Relaxed structures: P63/mmc GaS(0001) on I41/amd GdVO4(100)

4 cells of GaS(0001) on 1 of GdVO4(100), with [1-100] along [001]; the film is strained by +1.9% and +0.0% in the plane and −0.2% along its normal. The learned potential PET-MAD placed the film on the substrate, for up to three pairs of terminations. DFT then relaxed up to 6 Å on each side of the interface, with the rest of the substrate held and the rest of the film rigid, and the same atoms of each slab alone.

The interface (24 Ga, 12 Gd, 48 O, 24 S and 12 V atoms), relaxed in r2SCAN+rVV10:
120
Lattice="6.3167 0 0 0 7.1589 0 0 0 56" pbc="T T F"
O 5.899 0 6.749
O 5.159 3.576 6.749
O 3.599 1.302 7.881
O 1.143 2.271 7.88
V 0.002 3.577 7.933
O 1.143 4.884 7.875
O 3.602 5.85 7.878
V 4.741 7.156 7.935
Gd 3.21 3.575 8.066
Gd 1.531 7.156 8.065
O 5.246 3.579 9.307
O 5.814 7.153 9.308
O 2.688 3.58 10.231
O 2.052 7.155 10.233
V 3.167 0 11.537
O 4.253 1.313 11.546
O 0.488 2.265 11.547
V 1.573 3.579 11.536
Gd 4.745 3.579 11.523
O 0.484 4.891 11.547
Gd 6.313 7.158 11.525
O 4.253 5.845 11.551
O 2.066 0 12.836
O 2.671 3.579 12.836
O 5.83 0 13.784
O 5.225 3.579 13.784
Gd 1.579 0 15.1
V 4.737 0 15.1
O 3.646 1.316 15.1
O 1.092 2.263 15.1
V 0 3.579 15.1
Gd 3.158 3.579 15.1
O 1.092 4.895 15.1
O 3.646 5.843 15.1
O 5.83 0 16.415
O 5.225 3.579 16.415
O 2.066 0 17.363
O 2.671 3.579 17.363
Gd 0 0 18.679
V 3.158 0 18.679
O 4.25 1.316 18.679
O 0.487 2.263 18.679
V 1.579 3.579 18.679
Gd 4.737 3.579 18.679
O 0.487 4.895 18.679
O 4.25 5.843 18.679
O 2.066 0 19.995
O 2.671 3.579 19.995
O 5.83 0 20.942
O 5.225 3.579 20.942
O 3.652 1.313 22.242
O 1.08 4.891 22.249
O 3.652 5.847 22.242
Gd 1.581 0 22.257
V 4.737 0 22.25
O 1.079 2.268 22.25
Gd 3.148 3.58 22.269
V 6.309 3.58 22.258
O 5.833 0 23.566
O 5.214 3.58 23.576
O 2.075 0.001 24.49
O 2.644 3.581 24.511
Gd 0.016 0.002 25.781
V 3.149 0.002 25.844
Gd 4.714 3.581 25.81
O 4.279 1.311 25.907
O 0.452 2.273 25.95
V 1.585 3.581 25.875
O 4.279 5.851 25.909
O 0.452 4.889 25.95
O 2.016 0.002 27.053
O 2.723 3.581 27.084
S 5.032 0.002 29.271
S 5.025 3.585 29.263
S 1.825 1.803 29.355
S 1.82 5.366 29.353
Ga 3.939 1.795 30.329
Ga 3.935 5.372 30.329
Ga 0.795 0.005 30.394
Ga 0.787 3.583 30.4
Ga 0.766 0.004 32.813
Ga 3.939 1.794 32.787
Ga 0.764 3.583 32.816
Ga 3.939 5.372 32.786
S 4.993 0.003 33.856
S 1.834 1.793 33.856
S 4.993 3.583 33.856
S 1.834 5.372 33.856
S 0.769 0.005 37.014
S 3.927 1.795 37.014
S 0.769 3.585 37.014
S 3.927 5.374 37.014
Ga 4.99 0.005 38.075
Ga 1.832 1.795 38.075
Ga 4.99 3.584 38.075
Ga 1.832 5.374 38.075
Ga 4.988 0.003 40.514
Ga 1.829 1.792 40.514
Ga 4.988 3.582 40.514
Ga 1.829 5.372 40.514
S 0.767 0.003 41.572
S 3.925 1.793 41.572
S 0.767 3.582 41.572
S 3.925 5.372 41.572
S 4.995 0.004 44.732
S 1.837 1.794 44.732
S 4.995 3.583 44.732
S 1.837 5.373 44.732
Ga 0.775 0.004 45.788
Ga 3.933 1.793 45.788
Ga 0.775 3.583 45.788
Ga 3.933 5.373 45.788
Ga 0.774 0.002 48.234
Ga 3.932 1.792 48.234
Ga 0.774 3.582 48.234
Ga 3.932 5.371 48.234
S 4.996 0.003 49.299
S 1.838 1.793 49.299
S 4.996 3.583 49.299
S 1.838 5.372 49.299

The strained slab of P63/mmc GaS(0001) alone (24 Ga and 24 S atoms), relaxed in r2SCAN+rVV10:
48
Lattice="6.3167 0 0 0 7.1589 0 0 0 33.6" pbc="T T F"
S 4.972 0.001 6.795
S 1.814 1.79 6.795
S 4.973 3.58 6.795
S 1.814 5.37 6.795
Ga 0.75 0 7.861
Ga 3.908 1.79 7.86
Ga 0.751 3.58 7.861
Ga 3.908 5.369 7.86
Ga 0.751 0.002 10.306
Ga 3.909 1.791 10.305
Ga 0.751 3.581 10.306
Ga 3.909 5.371 10.305
S 4.971 0.002 11.363
S 1.813 1.792 11.363
S 4.971 3.582 11.363
S 1.813 5.371 11.363
S 0.747 0.004 14.521
S 3.905 1.794 14.521
S 0.747 3.583 14.521
S 3.905 5.373 14.521
Ga 4.968 0.004 15.582
Ga 1.81 1.793 15.582
Ga 4.968 3.583 15.582
Ga 1.81 5.373 15.582
Ga 4.966 0.002 18.021
Ga 1.808 1.791 18.021
Ga 4.966 3.581 18.021
Ga 1.808 5.371 18.021
S 0.746 0.002 19.079
S 3.904 1.792 19.079
S 0.746 3.581 19.079
S 3.904 5.371 19.079
S 4.973 0.003 22.239
S 1.815 1.792 22.239
S 4.973 3.582 22.239
S 1.815 5.372 22.239
Ga 0.753 0.003 23.295
Ga 3.912 1.792 23.295
Ga 0.753 3.582 23.295
Ga 3.912 5.372 23.295
Ga 0.753 0.001 25.741
Ga 3.911 1.791 25.741
Ga 0.753 3.58 25.741
Ga 3.911 5.37 25.741
S 4.975 0.002 26.805
S 1.816 1.792 26.805
S 4.975 3.582 26.805
S 1.816 5.371 26.805
